Relaxed structures from a DFT study of N in place of O at the 180° domain wall on (010) in polar orthorhombic (Pca21) HfO2

They can include metastable forms and reference structures, such as a clean host or a free molecule. Learned potentials proposed many of the starting structures, and made any amorphous part.

The defect with the wall at one place (Hf72NO143, charge -1), relaxed in r2SCAN+rVV10:
216
Lattice="5.0433 5.2312 0 -5.0433 5.2312 0 -0.0006 0.0002 45.3435" pbc="T T T"
O -1.312 1.556 0.008
O 1.222 3.765 0.015
O -1.301 4.089 0.002
O 3.742 4.089 0.002
O -3.831 6.298 0.002
O 1.212 6.298 0.002
O -1.312 6.787 0.008
O 1.222 8.997 0.015
Hf 0.034 2.523 1.22
Hf -2.493 5.32 1.217
Hf 2.55 5.32 1.217
Hf 0.034 7.755 1.22
O 1.755 1.883 2.242
O -0.765 5.95 2.239
O 4.278 5.95 2.239
O 1.755 7.114 2.242
O -0.839 3.369 2.83
O -3.359 4.465 2.83
O 1.684 4.465 2.83
O -0.839 8.6 2.83
Hf -2.567 2.759 3.89
Hf 2.476 2.759 3.89
Hf -0.046 5.074 3.888
Hf -0.046 10.305 3.888
O -1.288 1.409 4.871
O -3.809 6.421 4.872
O 1.234 6.42 4.872
O -1.288 6.64 4.871
O 1.228 3.815 5.243
O -1.293 4.015 5.243
O 3.75 4.015 5.243
O 1.228 9.046 5.243
Hf -0.029 2.442 6.239
Hf -2.551 5.385 6.24
Hf 2.492 5.385 6.24
Hf -0.029 7.673 6.239
O 1.794 1.914 7.214
O -0.727 5.911 7.214
O 4.316 5.911 7.214
O 1.794 7.145 7.214
O -0.741 3.3 7.922
O -3.262 4.523 7.923
O 1.781 4.523 7.923
O -0.741 8.531 7.922
Hf -2.562 2.769 8.925
Hf 2.481 2.77 8.924
Hf -0.041 5.051 8.924
Hf -0.041 10.282 8.924
O -1.293 1.382 9.876
O -3.814 6.437 9.875
O 1.229 6.437 9.875
O -1.293 6.613 9.875
O 1.217 3.824 10.276
O -1.304 3.994 10.277
O 3.739 3.994 10.276
O 1.217 9.055 10.276
Hf -0.038 2.43 11.262
Hf -2.561 5.385 11.262
Hf 2.483 5.385 11.262
Hf -0.039 7.661 11.261
O 1.795 1.914 12.224
O -0.727 5.9 12.223
O 4.316 5.9 12.223
O 1.793 7.144 12.224
O -0.74 3.291 12.942
O -3.261 4.52 12.941
O 1.783 4.521 12.943
O -0.74 8.522 12.942
Hf -2.569 2.765 13.948
Hf -0.046 5.046 13.948
Hf -0.048 10.274 13.948
Hf 2.477 2.765 13.951
O -1.297 1.376 14.889
O -3.818 6.43 14.887
O 1.226 6.43 14.892
O -1.294 6.609 14.892
O 1.207 3.818 15.29
O -1.314 3.99 15.29
O 3.729 3.991 15.293
O 1.206 9.048 15.288
Hf -0.047 2.426 16.279
Hf -2.569 5.379 16.286
Hf 2.473 5.381 16.291
Hf -0.043 7.657 16.293
O 1.778 1.906 17.237
O 4.296 5.903 17.248
O -0.749 5.9 17.251
O 1.782 7.136 17.25
O -0.753 3.287 17.947
O -3.279 4.505 17.945
O 1.761 4.511 17.956
O -0.762 8.525 17.951
Hf -2.553 2.761 18.984
Hf 2.461 2.758 18.964
Hf -0.063 5.037 18.977
Hf -0.05 10.277 18.965
O -3.813 6.421 19.901
O 1.22 6.418 19.927
O -1.301 6.63 19.937
O -1.292 1.372 19.968
O 1.188 3.777 20.301
O -1.334 4.021 20.277
O 3.712 4.022 20.294
O 1.186 9.02 20.284
Hf -2.602 5.396 21.331
Hf 2.428 5.358 21.303
Hf -0.071 7.683 21.31
Hf -0.033 2.406 21.385
O -0.903 6 22.372
O 1.545 6.976 22.409
N 1.477 1.615 22.546
O 3.969 6.049 22.498
O -0.824 3.38 22.931
O -3.317 4.293 22.859
O 1.674 4.405 22.883
O -0.819 8.615 22.892
Hf -2.464 2.629 23.942
Hf 2.551 2.688 23.915
Hf 0.05 5.144 23.943
Hf -4.846 5.2 23.86
O 1.284 3.697 25.183
O -1.246 4.179 25.189
O 3.853 4.239 25.164
O 1.203 6.371 25.175
O -1.328 6.721 25.204
O 1.302 8.918 25.177
O -1.36 1.536 25.318
O -3.878 6.364 25.315
Hf -0.097 7.982 26.348
Hf -0.068 2.737 26.395
Hf -2.597 5.139 26.396
Hf 2.48 5.169 26.35
O 3.229 3.365 27.408
O -4.323 4.517 27.445
O 0.726 4.538 27.422
O -1.791 3.382 27.459
O -1.779 6.007 28.04
O 0.743 7.133 28.017
O 0.736 1.906 28.068
O 3.262 5.99 28.05
Hf -0.024 5.407 29.033
Hf -2.545 7.727 29.047
Hf 2.488 7.713 29.046
Hf -0.025 0.178 29.052
O 1.236 3.846 30.07
O -1.284 4.056 30.074
O 3.755 4.051 30.066
O 1.235 9.073 30.075
O 1.204 6.46 30.437
O -1.315 6.669 30.442
O -1.316 1.433 30.451
O -3.833 6.464 30.452
Hf -0.038 2.804 31.396
Hf -2.557 5.094 31.396
Hf 2.482 5.095 31.396
Hf -0.039 8.031 31.398
O -1.856 3.338 32.418
O 3.186 3.339 32.414
O -4.379 4.557 32.416
O 0.666 4.558 32.415
O 0.65 1.951 33.125
O -1.867 5.946 33.122
O 3.172 5.943 33.125
O 0.654 7.179 33.121
Hf -0.044 0.191 34.081
Hf -0.044 5.422 34.083
Hf -2.566 7.702 34.081
Hf 2.479 7.701 34.082
O 1.224 3.858 35.079
O -1.297 4.033 35.08
O 3.746 4.032 35.078
O 1.224 9.089 35.079
O -1.316 1.42 35.477
O -3.837 6.47 35.476
O 1.206 6.47 35.477
O -1.316 6.651 35.476
Hf -0.042 2.802 36.422
Hf -2.564 5.086 36.421
Hf 2.479 5.086 36.421
Hf -0.042 8.034 36.422
O -1.862 3.334 37.433
O 3.181 3.334 37.433
O -4.383 4.552 37.433
O 0.66 4.552 37.433
O 0.641 1.944 38.139
O -1.88 5.94 38.139
O 3.163 5.94 38.139
O 0.641 7.175 38.139
Hf -0.059 0.182 39.106
Hf -0.058 5.413 39.106
Hf -2.579 7.701 39.105
Hf 2.464 7.701 39.105
O 1.209 3.839 40.112
O -1.312 4.04 40.112
O 3.732 4.04 40.112
O 1.209 9.07 40.112
O -1.326 1.436 40.482
O -3.847 6.443 40.483
O 1.196 6.443 40.483
O -1.326 6.667 40.482
Hf -0.042 2.78 41.458
Hf -2.564 5.096 41.456
Hf 2.479 5.096 41.456
Hf -0.042 8.012 41.458
O -1.765 3.395 42.529
O -4.285 4.481 42.528
O 0.758 4.481 42.528
O -1.765 8.626 42.528
O 0.672 1.903 43.114
O -1.848 5.973 43.111
O 3.196 5.973 43.111
O 0.672 7.134 43.114
Hf 2.398 2.535 44.127
Hf -0.129 5.331 44.125
Hf 4.914 5.331 44.124
Hf 2.398 7.766 44.127

The defect with the wall at one place (Hf72NO143, charge -1), relaxed in r2SCAN+rVV10:
216
Lattice="5.0433 5.2312 0 -5.0433 5.2312 0 -0.0006 0.0002 45.3435" pbc="T T T"
O -1.304 1.552 0.005
O 1.221 3.761 0.007
O -1.301 4.085 0.005
O 3.742 4.085 0.005
O -3.825 6.294 0.004
O 1.218 6.294 0.004
O -1.304 6.783 0.005
O 1.221 8.992 0.007
Hf 0.036 2.524 1.222
Hf -2.486 5.32 1.221
Hf 2.557 5.32 1.221
Hf 0.036 7.755 1.222
O 1.76 1.887 2.24
O -0.762 5.956 2.24
O 4.281 5.956 2.24
O 1.759 7.119 2.24
O -0.84 3.375 2.828
O -3.361 4.468 2.828
O 1.682 4.468 2.828
O -0.84 8.606 2.828
Hf -2.566 2.764 3.891
Hf 2.477 2.764 3.892
Hf -0.045 5.079 3.891
Hf -0.045 10.31 3.891
O -1.286 1.416 4.871
O -3.807 6.427 4.871
O 1.236 6.427 4.871
O -1.286 6.647 4.871
O 1.227 3.821 5.242
O -1.294 4.021 5.242
O 3.749 4.021 5.242
O 1.227 9.053 5.242
Hf -0.029 2.45 6.242
Hf -2.551 5.393 6.242
Hf 2.492 5.393 6.242
Hf -0.029 7.681 6.242
O 1.794 1.923 7.213
O -0.727 5.919 7.213
O 4.316 5.919 7.213
O 1.794 7.155 7.213
O -0.743 3.31 7.921
O -3.265 4.532 7.922
O 1.778 4.532 7.922
O -0.743 8.542 7.921
Hf -2.566 2.78 8.927
Hf 2.478 2.78 8.927
Hf -0.044 5.062 8.927
Hf -0.044 10.293 8.927
O -1.295 1.394 9.874
O -3.817 6.449 9.874
O 1.227 6.449 9.874
O -1.295 6.625 9.874
O 1.213 3.836 10.276
O -1.309 4.006 10.276
O 3.735 4.006 10.276
O 1.213 9.067 10.276
Hf -0.041 2.443 11.265
Hf -2.564 5.399 11.265
Hf 2.48 5.399 11.265
Hf -0.042 7.674 11.264
O 1.793 1.93 12.222
O -0.729 5.913 12.221
O 4.314 5.913 12.222
O 1.791 7.16 12.222
O -0.745 3.306 12.942
O -3.268 4.535 12.941
O 1.778 4.536 12.943
O -0.746 8.537 12.942
Hf -2.576 2.782 13.951
Hf 2.469 2.782 13.954
Hf -0.054 5.061 13.952
Hf -0.055 10.29 13.952
O -1.304 1.391 14.884
O -3.825 6.449 14.882
O 1.219 6.451 14.889
O -1.301 6.622 14.885
O 1.198 3.841 15.292
O -1.323 4.003 15.29
O 3.72 4.002 15.295
O 1.198 9.069 15.291
Hf -0.052 2.441 16.282
Hf -2.575 5.399 16.288
Hf 2.468 5.403 16.29
Hf -0.05 7.671 16.293
O 1.793 1.938 17.221
O -0.738 5.906 17.23
O 4.311 5.907 17.227
O 1.788 7.163 17.241
O -0.756 3.301 17.954
O -3.284 4.53 17.956
O 1.766 4.538 17.964
O -0.764 8.53 17.965
Hf -2.582 2.794 18.991
Hf 2.439 2.782 18.973
Hf -0.081 5.053 18.976
Hf -0.079 10.284 18.969
O -3.855 6.463 19.839
O 1.186 6.478 19.903
O -1.323 6.612 19.891
O 3.712 6.591 19.905
O 1.178 3.868 20.309
O -1.336 3.997 20.295
O 3.697 3.99 20.326
O 1.172 9.087 20.326
Hf -0.022 2.416 21.329
Hf -2.599 5.448 21.308
Hf 2.432 5.408 21.282
Hf -0.088 7.677 21.289
O -0.705 5.897 22.247
N 1.761 1.909 22.267
O 4.231 5.909 22.285
O 1.755 7.165 22.261
O -0.757 3.313 23
O -3.257 4.513 23.006
O 1.79 4.58 23.014
O -0.703 8.533 23.017
Hf 2.479 2.768 23.912
Hf -2.564 2.776 23.952
Hf -0.037 5.062 23.962
Hf -0.016 10.313 23.952
O -1.3 1.415 24.975
O -3.83 6.426 25.019
O 1.216 6.447 24.97
O -1.303 6.63 24.963
O 1.235 3.816 25.343
O -1.283 4.032 25.35
O 3.79 4.064 25.36
O 1.251 9.037 25.351
Hf -0.042 2.467 26.303
Hf -2.563 5.38 26.308
Hf 2.478 5.383 26.292
Hf -0.053 7.705 26.29
O 1.646 1.831 27.428
O -0.871 6.026 27.41
O 4.158 6.032 27.426
O 1.644 7.067 27.407
O -0.747 3.364 27.969
O -3.268 4.497 27.974
O 1.776 4.499 27.965
O -0.744 8.591 27.97
Hf -2.455 2.705 28.955
Hf 2.593 2.713 28.961
Hf 0.068 5.146 28.958
Hf 0.067 10.38 28.962
O -1.333 1.482 30.244
O 1.272 3.68 30.209
O -1.249 4.176 30.211
O 3.794 4.178 30.213
O -3.855 6.372 30.25
O 1.19 6.372 30.241
O -1.331 6.712 30.239
O 1.272 8.907 30.212
Hf -0.089 2.709 31.4
Hf -2.611 5.142 31.401
Hf 2.431 5.145 31.401
Hf -0.089 7.939 31.401
O -1.815 8.576 32.45
O -1.814 3.345 32.451
O -4.336 4.504 32.452
O 0.707 4.506 32.45
O 0.744 1.871 33.053
O -1.776 5.981 33.05
O 3.267 5.98 33.053
O 0.747 7.101 33.05
Hf -0.032 0.152 34.074
Hf -0.033 5.383 34.073
Hf -2.554 7.7 34.072
Hf 2.49 7.699 34.073
O 1.222 3.817 35.087
O -1.299 4.034 35.087
O 3.744 4.033 35.087
O 1.222 9.048 35.087
O -1.317 1.414 35.458
O -3.838 6.437 35.458
O 1.205 6.437 35.457
O -1.317 6.645 35.456
Hf -0.045 2.778 36.425
Hf -2.567 5.073 36.426
Hf 2.477 5.073 36.425
Hf -0.045 8.009 36.425
O -1.855 3.32 37.437
O 3.188 3.319 37.436
O 0.666 4.531 37.436
O 0.666 9.762 37.436
O 0.655 1.921 38.132
O -1.867 5.929 38.132
O 3.176 5.929 38.132
O 0.655 7.152 38.132
Hf -0.053 0.163 39.108
Hf -0.053 5.394 39.108
Hf -2.574 7.687 39.107
Hf 2.469 7.687 39.108
O 1.212 3.822 40.112
O -1.309 4.027 40.112
O 3.734 4.027 40.112
O 1.212 9.053 40.112
O -1.32 1.422 40.48
O -3.842 6.428 40.48
O 1.202 6.428 40.48
O -1.32 6.653 40.48
Hf -0.038 2.766 41.46
Hf -2.56 5.083 41.459
Hf 2.483 5.083 41.46
Hf -0.038 7.998 41.46
O -1.761 3.381 42.527
O -4.283 4.469 42.527
O 0.76 4.469 42.528
O -1.761 8.612 42.528
O 0.68 1.889 43.111
O -1.841 5.961 43.111
O 3.202 5.961 43.111
O 0.68 7.12 43.111
Hf 2.402 2.526 44.129
Hf -0.121 5.322 44.129
Hf 4.923 5.322 44.129
Hf 2.402 7.757 44.129

The defect with the wall at one place (Hf72NO143, charge -1), relaxed in r2SCAN+rVV10:
216
Lattice="5.0433 5.2312 0 -5.0433 5.2312 0 -0.0006 0.0002 45.3435" pbc="T T T"
O -1.283 1.555 0
O 1.238 3.765 -0.001
O -1.284 4.087 -0.001
O 3.76 4.087 -0.001
O -3.805 6.296 0
O 1.238 6.296 0
O -1.283 6.786 0
O 1.238 8.996 -0.001
Hf 0.059 2.526 1.217
Hf -2.463 5.325 1.217
Hf 2.581 5.325 1.217
Hf 0.059 7.758 1.217
O 1.785 1.892 2.235
O -0.737 5.959 2.235
O 4.306 5.959 2.235
O 1.785 7.123 2.235
O -0.811 3.38 2.823
O -3.333 4.471 2.823
O 1.71 4.471 2.823
O -0.811 8.611 2.823
Hf -2.534 2.768 3.887
Hf 2.509 2.768 3.887
Hf -0.013 5.084 3.887
Hf -0.013 10.315 3.887
O -1.25 1.422 4.866
O -3.772 6.43 4.866
O 1.272 6.43 4.866
O -1.25 6.653 4.866
O 1.262 3.826 5.237
O -1.259 4.026 5.237
O 3.784 4.026 5.237
O 1.263 9.057 5.237
Hf 0.009 2.454 6.238
Hf -2.512 5.398 6.238
Hf 2.531 5.398 6.238
Hf 0.009 7.685 6.238
O 1.834 1.928 7.209
O -0.687 5.923 7.209
O 4.356 5.923 7.209
O 1.835 7.16 7.209
O -0.699 3.316 7.917
O -3.221 4.535 7.917
O 1.823 4.535 7.916
O -0.699 8.548 7.916
Hf -2.517 2.784 8.923
Hf 2.526 2.784 8.922
Hf 0.004 5.068 8.923
Hf 0.004 10.299 8.923
O -1.243 1.401 9.872
O -3.765 6.451 9.872
O 1.278 6.451 9.872
O -1.243 6.632 9.871
O 1.264 3.84 10.27
O -1.258 4.012 10.271
O 3.785 4.012 10.27
O 1.264 9.071 10.27
Hf 0.012 2.449 11.262
Hf -2.51 5.403 11.262
Hf 2.533 5.402 11.262
Hf 0.011 7.68 11.261
O 1.843 1.931 12.223
O -0.679 5.921 12.223
O 4.362 5.922 12.224
O 1.84 7.16 12.225
O -0.687 3.316 12.936
O -3.209 4.536 12.934
O 1.834 4.537 12.935
O -0.689 8.546 12.933
Hf -2.506 2.78 13.947
Hf 2.538 2.782 13.949
Hf 0.016 5.072 13.948
Hf 0.013 10.301 13.948
O -1.23 1.41 14.902
O -3.753 6.443 14.894
O 1.294 6.441 14.905
O -1.228 6.64 14.898
O 1.268 3.828 15.28
O -1.252 4.024 15.281
O 3.789 4.027 15.28
O 1.268 9.055 15.276
Hf 0.011 2.464 16.292
Hf -2.511 5.39 16.293
Hf 2.531 5.39 16.304
Hf 0.017 7.689 16.299
O 1.792 1.894 17.271
O -0.736 5.957 17.288
O 4.305 5.968 17.293
O 1.788 7.121 17.304
O -0.71 3.341 17.932
O -3.244 4.493 17.91
O 1.798 4.506 17.929
O -0.726 8.584 17.911
Hf -2.447 2.746 18.987
Hf 2.569 2.738 18.958
Hf 0.039 5.115 18.98
Hf 0.055 10.335 18.955
O -3.656 6.343 19.977
O -1.14 6.755 20.012
O -1.155 1.491 20.085
O 1.365 6.345 20.062
O 1.23 3.692 20.222
O -1.314 4.183 20.206
O 3.752 4.157 20.206
O 1.22 8.926 20.211
Hf 2.483 5.236 21.415
Hf -2.631 5.27 21.449
Hf -0.04 7.801 21.418
Hf 0 2.574 21.46
O -1.22 6.24 22.613
O -1.299 8.836 22.648
N 1.236 1.477 22.672
O -1.275 3.605 22.692
O -3.808 4.105 22.671
O 1.235 4.203 22.67
O 3.692 6.24 22.73
O 1.236 6.77 22.673
Hf 2.474 2.572 23.882
Hf -0.009 5.238 23.928
Hf -4.982 5.272 23.895
Hf 2.515 7.801 23.925
O 1.245 3.692 25.119
O -1.277 4.155 25.136
O 3.789 4.181 25.136
O 1.255 8.926 25.131
O -1.427 1.522 25.329
O 1.11 6.345 25.282
O -1.412 6.721 25.257
O -3.955 6.344 25.366
Hf -0.093 2.737 26.384
Hf -2.623 5.103 26.387
Hf 2.437 5.114 26.362
Hf -0.12 7.977 26.355
O 3.186 3.34 27.41
O -1.842 3.352 27.431
O 0.677 4.505 27.413
O 0.676 9.723 27.432
O -1.83 5.967 28.049
O 0.687 7.121 28.039
O 0.684 1.894 28.071
O 3.212 5.956 28.054
Hf -0.057 0.159 29.05
Hf -0.055 5.39 29.038
Hf 2.458 7.689 29.043
Hf -2.579 7.695 29.05
O 1.208 3.827 30.062
O -1.313 4.027 30.062
O 3.728 4.024 30.061
O 1.208 9.055 30.067
O -1.34 1.409 30.444
O -3.858 6.442 30.448
O 1.182 6.44 30.438
O -1.338 6.64 30.441
Hf -0.062 2.781 31.393
Hf -2.581 5.069 31.395
Hf 2.46 5.071 31.395
Hf -0.062 8.01 31.395
O -1.879 3.315 32.409
O 3.163 3.315 32.407
O 0.642 4.537 32.407
O 0.642 9.767 32.408
O 0.633 1.931 33.119
O -1.886 5.922 33.118
O 3.155 5.921 33.119
O 0.636 7.16 33.117
Hf -0.058 0.172 34.08
Hf -0.057 5.402 34.081
Hf -2.58 7.68 34.08
Hf 2.465 7.68 34.081
O 1.212 3.839 35.072
O -1.31 4.012 35.072
O 3.733 4.012 35.072
O 1.212 9.07 35.072
O -1.325 1.4 35.471
O -3.846 6.451 35.47
O 1.197 6.451 35.471
O -1.325 6.632 35.47
Hf -0.05 2.784 36.42
Hf -2.572 5.068 36.42
Hf 2.471 5.067 36.42
Hf -0.051 8.015 36.419
O -1.868 3.316 37.426
O 3.175 3.316 37.426
O 0.653 4.535 37.426
O 0.653 9.767 37.426
O 0.641 1.928 38.133
O -1.88 5.923 38.133
O 3.163 5.923 38.133
O 0.641 7.159 38.133
Hf -0.055 0.167 39.104
Hf -0.055 5.398 39.104
Hf -2.577 7.685 39.104
Hf 2.466 7.685 39.104
O 1.213 3.826 40.105
O -1.309 4.026 40.105
O 3.735 4.025 40.105
O 1.213 9.057 40.105
O -1.318 1.421 40.476
O -3.839 6.43 40.476
O 1.204 6.43 40.476
O -1.318 6.653 40.476
Hf -0.033 2.768 41.455
Hf -2.555 5.084 41.455
Hf 2.488 5.084 41.455
Hf -0.033 7.999 41.455
O -1.757 3.38 42.519
O -4.279 4.472 42.519
O 0.764 4.472 42.519
O -1.757 8.611 42.519
O 0.691 1.893 43.107
O -1.83 5.959 43.107
O 3.213 5.959 43.107
O 0.691 7.124 43.107
Hf 2.417 2.526 44.126
Hf -0.105 5.325 44.126
Hf 4.939 5.325 44.126
Hf 2.417 7.758 44.126
